Relaxed structures: amorphous La50Si50 oxynitride with 46% N

A learned potential made each cell by melting and quenching, and DFT then relaxed it at 0 K.

A cell of the glass, with its volume free (La20N26O31Si20), relaxed in r2SCAN+rVV10:
97
Lattice="11.2391 0 0 0 11.2391 0 0 0 11.2391" pbc="T T T"
O 8.207 9.477 0.046
La 4.685 0.15 0.382
Si 5.931 3.355 0.513
O 10.129 0.791 0.788
O 2.382 4.469 0.793
Si 8.893 8.146 0.779
N 7.318 4.256 0.853
N 7.659 6.985 0.967
La 0.314 9.665 0.965
O 2.484 0.226 1.187
O 5.186 2.432 1.638
O 5.297 9.747 1.631
O 9.538 3.02 1.98
Si 7.446 5.594 1.95
La 3.765 7.837 1.983
N 0.835 2.086 2.077
N 11.087 5.323 2.104
Si 10.443 1.611 2.201
N 9.5 8.742 2.299
N 1.462 8.287 2.388
Si 1.925 0.917 2.602
O 5.951 5.675 2.733
La 7.275 9.562 2.849
Si 9.908 4.369 2.897
La 1.733 4.273 2.995
N 8.528 5.309 3.254
O 3.079 1.743 3.474
La 10.52 7.188 3.609
N 1.274 10.926 3.583
N 9.953 1.048 3.713
La 4.917 3.378 3.713
N 3.535 5.922 3.676
Si 1.739 9.312 3.694
Si 5.149 6.335 4.091
N 5.741 7.98 4.162
N 10.598 3.859 4.426
N 3.265 9.24 4.382
O 5.513 10.741 4.468
Si 10.391 2.213 4.921
O 0.745 8.677 4.899
Si 4.858 9.286 4.885
O 6.389 2.611 5.143
O 8.205 9.819 5.143
La 10.51 10.478 5.318
N 5.621 5.453 5.47
La 3.051 0.647 5.581
La 7.984 4.32 5.572
La 7.105 0.565 5.898
N 0.559 1.797 5.868
O 3.63 3.433 5.922
O 9.587 7.394 5.945
N 9.05 2.032 6
La 2.461 8.017 6.372
Si 4.358 4.842 6.458
La 7.23 7.841 6.47
N 4.777 9.112 6.613
La 1.034 4.162 7.025
N 2.971 5.821 7.018
O 4.959 0.53 7.324
N 1.564 10.944 7.319
Si 0.63 1.142 7.461
Si 10.128 7.545 7.519
Si 9.261 2.07 7.667
N 7.869 5.469 7.664
N 11.001 8.975 7.691
O 6.929 10.098 7.874
Si 5.261 10.193 7.875
O 9.898 3.587 7.989
N 10.785 6.044 8.048
N 4.97 4.718 8.094
N 10.338 0.891 8.232
O 1.478 2.299 8.287
O 8.709 7.964 8.347
O 7.792 1.932 8.374
Si 9.352 5.141 8.384
Si 0.997 9.801 8.461
Si 3.702 5.742 8.578
La 5.347 2.499 8.681
O 2.239 8.68 8.686
O 4.266 7.164 9.243
La 9.048 10.053 9.252
N 4.591 9.972 9.419
O 2.61 5.036 9.607
Si 3.577 8.659 9.686
O 0.593 10.411 9.921
O 9.089 5.093 10.02
La 6.833 5.971 9.99
O 3.346 2.482 10.374
La 1.109 1.627 10.682
O 6.407 2.097 10.731
O 11.09 3.435 10.659
Si 3.362 4.075 10.815
La 8.882 2.798 10.885
N 4.981 4.485 10.892
La 0.211 5.65 10.969
O 10.258 7.829 11.112
O 2.974 8.547 11.162

A cell of the glass, with its volume free (La20N26O31Si20), relaxed in r2SCAN+rVV10:
97
Lattice="11.1416 0 0 0 11.1416 0 0 0 11.1416" pbc="T T T"
N 7.465 3.229 0.245
La 3.413 5.332 0.178
N 1.664 3.979 0.448
La 5.268 1.883 0.511
Si 9.792 5.82 0.553
O 5.942 5.422 0.713
O 8.586 8.839 1.169
Si 2.993 9.472 1.316
Si 7.139 4.472 1.381
O 4.474 8.778 1.397
La 8.54 0.005 1.463
N 11.048 6.5 1.508
La 6.483 7.587 1.459
N 8.469 5.532 1.609
O 4.099 3.677 1.712
N 1.59 8.64 1.812
La 2.116 2.162 2.003
O 3.038 10.813 2.312
N 6.412 0.788 2.353
O 2.659 6.294 2.371
Si 1.218 7.074 2.425
N 6.469 3.652 2.803
La 10.462 3.964 2.933
Si 7.121 2.09 3.24
N 8.803 2.066 3.167
Si 4.732 3.641 3.249
N 0.315 1.398 3.324
La 9.347 7.718 3.26
O 7.045 7.266 3.591
La 1.021 10.136 3.787
N 9.524 10.454 3.753
Si 9.919 1.013 3.934
N 3.854 2.302 3.893
La 4.777 0.001 4.064
N 0.738 7.384 4.075
O 4.592 4.922 4.282
N 9.718 5.475 4.565
La 3.363 6.961 4.57
O 6.412 1.903 4.737
N 1.209 4.672 4.713
Si 0.179 5.992 4.995
O 2.885 9.422 5.067
La 7.213 5.705 5.231
O 5.98 9.578 5.52
O 9.81 1.349 5.603
O 8.873 7.837 5.693
La 2.839 3.513 5.756
O 7.95 3.544 6.113
La 8.559 10.148 6.055
O 0.243 10.521 6.159
Si 6.802 2.41 6.25
Si 10.907 0.838 6.744
N 0.008 6.451 6.718
N 5.621 6.956 6.736
O 7.321 0.943 6.777
N 0.996 1.998 6.82
N 2.745 6.418 6.943
Si 5.746 8.713 6.883
Si 9.615 7.22 7.03
La 10.089 3.982 7.109
La 1.933 9.281 7.234
N 5.597 3.024 7.263
O 8.578 6.075 7.603
Si 4.173 6.991 7.72
N 4.237 8.788 7.788
Si 1.297 6.232 7.933
O 9.852 8.555 7.933
O 6.898 9.363 7.913
N 9.971 0.615 8.192
O 3.104 2.729 8.236
Si 1.707 1.906 8.335
Si 4.703 2.606 8.61
O 2.14 0.312 8.716
N 0.898 4.874 8.824
La 7.528 1.178 8.944
O 1.367 7.601 8.878
O 8.577 3.445 8.986
La 6.602 5.414 9.218
O 4.372 6.296 9.178
O 5.092 1.124 9.254
N 0.572 2.341 9.537
Si 10.663 0.991 9.719
La 8.417 8.78 9.746
O 4.948 3.631 9.865
La 5.03 9.593 9.866
O 6.555 7.659 10.178
Si 0.656 3.952 10.256
Si 1.991 0.015 10.402
O 9.579 6.851 10.448
Si 8.93 3.247 10.585
O 7.099 10.739 10.608
N 0.282 10.906 10.62
O 9.412 1.604 10.671
La 0.419 8.386 10.833
N 2.75 9.693 10.764
O 2.863 1.193 11.107
N 10.208 4.24 11.054

A cell of the glass, with its volume free (La21N27O31Si20), relaxed in r2SCAN+rVV10:
99
Lattice="11.3216 0 0 0 11.3216 0 0 0 11.3216" pbc="T T T"
Si 6.566 3.013 0.044
Si 1.203 6.928 0.045
Si 3.597 7.669 0.238
La 6.634 6.879 0.252
O 2.715 11.243 0.404
O 10.57 4.12 0.475
La 9.72 8.712 0.613
La 3.693 4.328 0.816
O 6.373 4.509 0.754
Si 9.941 5.585 0.869
N 2.574 6.421 0.942
N 11.178 6.811 1.129
La 5.306 11.041 1.066
O 7.371 2.124 1.179
N 4.69 8.471 1.266
O 7.775 8.204 1.847
La 9.186 0.735 1.923
N 2.159 3.184 2.161
O 9.212 5.335 2.348
O 10.881 9.829 2.454
O 7.539 10.641 2.675
La 2.088 0.597 2.797
La 0.02 3.889 2.815
O 4.618 0.988 2.908
N 11.206 1.563 2.938
La 1.423 7.703 2.873
Si 4.411 8.469 2.983
O 4.586 3.694 3.244
La 7.23 3.916 3.167
Si 7.315 9.07 3.176
N 3.094 9.519 3.36
Si 2.864 3.674 3.626
N 4.024 6.932 3.616
N 5.773 9.019 3.792
Si 4.636 2.135 4.056
Si 10.923 9.93 4.145
N 1.97 5.036 4.233
N 9.042 2.601 4.337
Si 10.431 1.45 4.45
O 8.162 8.653 4.498
N 10.896 8.267 4.622
N 9.821 11.163 4.649
N 3.066 2.332 4.716
O 6.059 2.179 4.832
O 7.131 5.414 4.829
Si 3.077 6.246 4.844
N 1.125 10.48 4.764
Si 2.564 9.533 4.995
La 9.187 6.61 5.12
N 2.155 7.73 5.421
La 7.564 11.233 5.424
La 5.818 7.223 5.546
N 11.048 2.217 5.89
N 4.134 5.525 5.918
Si 0.495 7.833 5.987
Si 9.43 2.869 6.064
O 3.356 10.116 6.285
O 11.224 6.4 6.512
La 1.698 3.566 6.599
O 9.106 4.349 6.675
O 8.36 1.871 6.876
La 6.493 3.454 6.961
La 0.772 -0.001 7.104
O 0.553 8.877 7.249
O 8.589 7.475 7.276
N 7.423 10.033 7.497
O 4.162 3.431 7.619
Si 4.134 5.103 7.551
O 5.769 1.218 7.735
O 4.689 7.954 7.696
N 2.605 5.492 8.123
La 5.079 10.236 8.069
N 5.681 5.545 8.161
O 1.853 1.709 8.288
La 2.352 7.888 8.428
Si 8.123 8.693 8.364
N 0.203 4.083 8.596
La 9.934 5.895 8.596
N 10.372 0.582 8.731
Si 5.509 7.077 8.875
La 7.798 0.759 9.04
O 2.704 10.344 9.215
La 3.963 1.782 9.255
Si 1.525 4.938 9.29
N 6.917 7.912 9.37
N 9.457 9.134 9.436
N 0.812 6.396 9.841
Si 10.247 10.612 9.767
O 7.237 2.947 9.893
La 0.214 2.343 9.996
N 4.454 7.045 10.242
O 5.696 11.2 10.191
O 2.28 3.834 10.303
O 0.37 10.402 10.608
Si 2.009 10.19 10.697
O 8.973 6.276 11.067
N 2.079 8.532 11.142
O 9.343 11.167 11.122
O 5.013 2.439 11.296

A cell of the glass, with its volume free (La20N26O31Si20), relaxed in r2SCAN+rVV10:
97
Lattice="11.2237 0 0 0 11.2237 0 0 0 11.2237" pbc="T T T"
O 1.418 9.962 0.093
Si 9.037 1.661 0.16
N 6.019 5.333 0.21
N 8.062 0.266 0.296
Si 7.657 9.853 0.34
N 6.024 9.512 0.803
La 8.27 4.898 1.051
O 8.578 8.916 1.338
Si 2.813 2.189 1.423
La 1.454 7.846 1.357
O 4.149 3.075 1.549
Si 11.002 3.335 1.496
O 2.153 5.48 1.531
O 3.825 8.209 1.459
La 6.038 1.056 1.594
N 9.965 1.983 1.602
La 0.543 0.15 1.686
La 4.513 5.409 2.041
N 1.409 2.927 2.051
O 3.16 0.737 2.23
Si 5.165 8.882 2.158
N 10.861 4.697 2.569
O 7.13 2.898 2.704
Si 1.376 4.569 2.693
Si 8.811 9.353 2.936
O 5.771 7.514 2.951
N 10.481 9.638 2.99
N 1.888 9.783 3.055
N 4.838 10.124 3.295
O 7.897 10.721 3.271
Si 3.258 10.697 3.351
N 7.561 5.431 3.468
Si 6.768 3.967 3.891
Si 7.013 6.96 3.905
N 0.845 7.442 3.893
Si 0.565 9.135 3.94
N 8.201 8.13 3.974
La 9.206 1.514 4.113
O 5.199 4.344 4.134
N 2.215 4.803 4.116
O 0.379 1.167 4.319
La 9.957 6.206 4.721
O 2.857 0.157 4.828
Si 1.811 6.329 4.767
O 3.299 6.967 5.155
N 7.335 3.171 5.296
Si 1.229 0.297 5.407
La 6.767 9.785 5.413
O 6.342 6.847 5.487
N 0.568 9.923 5.535
N 9.977 3.471 5.572
O 9.085 10.816 5.761
La 0.946 3.285 5.877
N 0.844 5.923 6.106
La 4.34 5.143 6.276
O 9.931 8.239 6.326
Si 8.568 3.866 6.363
Si 10.234 9.838 6.432
La 2.756 8.767 6.459
O 4.691 9.882 6.533
O 6.584 0.736 6.614
Si 6.724 2.364 6.669
N 8.516 5.538 6.734
La 4.014 0.847 6.917
N 1.528 0.997 6.888
O 5.219 2.921 6.987
Si 7.142 6.486 6.956
N 7.975 2.865 7.74
Si 1.128 5.683 7.743
O 7.378 7.93 7.654
O 6 5.714 7.875
N 2.741 6.306 8.034
N 10.218 10.254 8.101
N 0.963 4.019 8.198
La 9.612 7.878 8.67
O 2.085 8.935 8.708
La 8.32 0.255 8.779
O 0.025 6.338 8.777
O 3.282 0.411 9.031
La 0.839 0.17 9.098
La 9.826 4.154 9.147
Si 2.789 7.512 9.214
O 3.801 3.121 9.33
O 4.318 8.067 9.514
La 6.142 3.588 9.706
La 6.417 7.225 10.046
O 7.899 9.288 10.027
O 10.079 1.289 10.077
Si 3.723 1.662 10.078
O 8.593 6.038 10.085
La 2.048 4.429 10.304
N 5.229 1.16 10.63
O 2.192 6.931 10.594
La 3.803 9.995 10.755
N 8.119 2.998 10.874
N 2.347 1.708 11.089
O 11.029 3.951 11.179

A cell of the glass, with its volume free (La20N26O31Si20), relaxed in r2SCAN+rVV10:
97
Lattice="11.2473 0 0 0 11.2473 0 0 0 11.2473" pbc="T T T"
Si 10.165 10.748 0.035
O 9.8 1.159 0.225
O 7.793 3.784 0.197
O 3.79 8.168 0.171
O 6.772 9.851 0.169
La 0.857 2 0.351
Si 5.803 11.173 0.541
N 2.19 6.021 0.561
O 6.723 1.233 0.689
La 2.604 9.972 0.923
La 5.332 3.459 1.057
O 0.206 4.142 1.276
O 8.746 5.928 1.323
N 4.891 6.064 1.288
Si 3.449 6.966 1.269
N 2.795 3.425 1.374
N 9.743 9.928 1.448
Si 1.737 4.719 1.51
Si 8.107 4.461 1.707
O 4.951 10.7 1.855
N 2.28 0.898 2.22
O 0.098 7.698 2.194
La 7.949 8.365 2.461
La 8.779 0.868 2.568
O 9.097 3.447 2.606
N 2.797 7.733 2.639
N 6.713 4.313 2.692
Si 10.715 9.201 2.665
Si 2.959 2.421 2.752
O 0.91 10.027 2.85
O 1.462 5.428 3.026
O 4.571 2.244 3.06
Si 1.287 7.116 3.21
O 5.505 8.576 3.262
Si 5.629 10.211 3.33
Si 1.165 0.363 3.397
N 11.019 1.292 3.481
N 7.207 10.643 3.531
La 5.501 6.227 3.555
La 11.024 3.599 3.813
N 9.673 8.962 3.946
N 2.24 3.002 4.185
O 7.687 6.782 4.215
O 4.681 10.672 4.571
La 3.056 8.836 4.836
O 1.764 0.03 4.924
La 7.519 3.421 4.867
N 1.066 7.322 4.864
O 8.674 1.479 4.985
La 3.771 1.44 5.397
La 9.556 7.193 5.419
O 4.099 6.55 5.5
La 2.238 4.995 5.568
La 7.408 11.036 5.985
La 11.03 1.053 6.128
N 9.424 4.499 6.058
O 6.095 1.797 6.23
N 0.692 3.111 6.814
N 4.26 3.711 6.757
O 0.337 5.731 7.104
O 2.763 8.804 7.101
Si 10.773 4.284 7.246
Si 5.672 2.928 7.414
La 5.218 6.04 7.396
N 9.118 9.062 7.384
N 6.968 3.994 7.471
Si 8.426 4.841 7.546
O 9.167 0.556 7.568
N 7.897 6.479 7.622
La 0.679 7.976 7.807
N 4.188 11.11 7.809
N 0.195 10.534 8.12
Si 3.657 9.559 8.252
Si 9.751 10.418 8.262
Si 8.605 7.78 8.418
La 2.863 3.099 8.654
N 9.664 4.239 8.651
O 4.762 8.439 8.686
Si 5.197 0.507 9.009
N 5.36 2.223 8.959
N 6.788 11.153 9.004
O 9.899 7.363 9.313
N 3.832 5.492 9.361
O 2.476 9.803 9.449
Si 1.221 10.907 9.411
O 1.771 1.208 9.477
O 7.472 8.372 9.508
O 1.294 6.848 9.585
La 8.049 2.093 9.744
Si 7.519 9.978 9.914
N 9.186 10.374 9.914
O 1.382 4.296 10.013
Si 2.321 5.708 10.108
La 5.536 7.11 10.475
O 4.643 0.124 10.635
La 10.443 5.625 10.662
N 0.58 10.713 10.979

A cell of the glass, with its volume free (La20N28O32Si22), relaxed in r2SCAN+rVV10:
102
Lattice="11.3625 0 0 0 11.3625 0 0 0 11.3625" pbc="T T T"
O 3.587 4.634 0.217
N 3.137 8.411 0.21
La 10.913 8.951 0.156
O 3.939 11.028 0.424
O 11.146 6.609 0.475
O 1.362 10.551 0.487
O 11.023 2.221 0.598
La 4.544 2.262 0.557
La 8.865 2.842 0.62
Si 7.795 10.397 0.622
N 6.277 9.868 1.058
N 2.305 2.011 1.155
Si 0.842 2.711 1.681
N 0.825 4.419 1.722
Si 10.915 5.535 1.73
Si 4.914 10.553 1.717
La 6.684 5.618 1.798
O 4.885 7.054 1.876
Si 3.531 8.04 1.872
N 8.941 10.554 1.863
N 9.273 4.992 1.979
O 4.869 0.676 2.415
N 5.351 3.677 2.388
O 7.995 1.775 2.48
N 2.302 7.05 2.494
O 0.375 8.99 2.513
La 2.151 0.007 2.747
La 3.206 4.817 2.679
N 3.99 9.496 2.705
Si 8.418 0.312 3.044
O 0.476 1.874 3.063
N 10.951 6.521 3.223
Si 0.973 7.657 3.3
Si 9.208 6.01 3.426
N 8.033 7.244 3.379
La 5.902 2.146 3.944
O 7.077 11.142 3.9
La 6.294 8.745 4.015
La 9.823 9.176 4.006
O 9.521 0.282 4.266
O 0.652 10.48 4.83
N 2.277 3.599 4.853
N 9.174 5.189 4.901
O 3.106 0.863 5.003
O 3.927 5.864 5.015
N 1.131 7.824 5.028
La 0.195 1.406 5.299
La 0.386 5.3 5.364
O 7.864 2.581 5.459
O 8.153 9.155 5.614
Si 3.037 2.301 5.756
Si 8.897 3.801 5.791
Si 3.481 4.524 5.789
Si 0.909 9.274 5.908
N 4.584 3.147 5.975
La 7.975 0.087 6.236
O 10.442 3.313 6.21
O 5.797 7.787 6.256
O 5.802 10.432 6.638
La 8.177 6.879 6.918
N 10.828 9.056 6.947
O 10.316 0.408 6.952
La 3.276 7.262 7.024
N 2.11 9.64 7.055
O 8.35 4.366 7.228
N 2.635 4.961 7.225
N 2.282 2.049 7.305
O 10.837 6.243 7.38
Si 5.896 8.972 7.399
La 3.728 11.282 7.517
La 6.196 3.416 7.886
Si 10.445 10.498 7.947
Si 11.004 7.709 8.144
O 4.504 8.866 8.25
Si 2.475 3.543 8.287
O 7.232 1.363 8.454
O 6.83 5.753 8.568
N 7.024 8.629 8.567
La 10.318 3.994 8.661
Si 1.548 9.573 8.723
N 8.866 10.603 8.676
N 1.153 7.883 9.002
N 3.996 3.368 9.15
N 9.618 7.85 9.079
N 0.178 10.515 9.207
Si 8.46 9.028 9.288
Si 8.385 0.727 9.425
N 1.153 3.752 9.378
O 4.141 6.17 9.623
N 2.764 10.466 9.551
O 9.598 1.797 9.663
Si 7.262 5.349 10.086
Si 4.489 4.65 10.182
O 8.717 4.611 10.239
La 1.016 1.294 10.254
La 5.393 8.102 10.468
N 6.106 4.189 10.606
La 1.799 5.974 10.726
O 8.432 9.261 10.945
O 7.773 0.423 10.961
O 7.119 6.642 11.072
Si 2.778 10.018 11.163
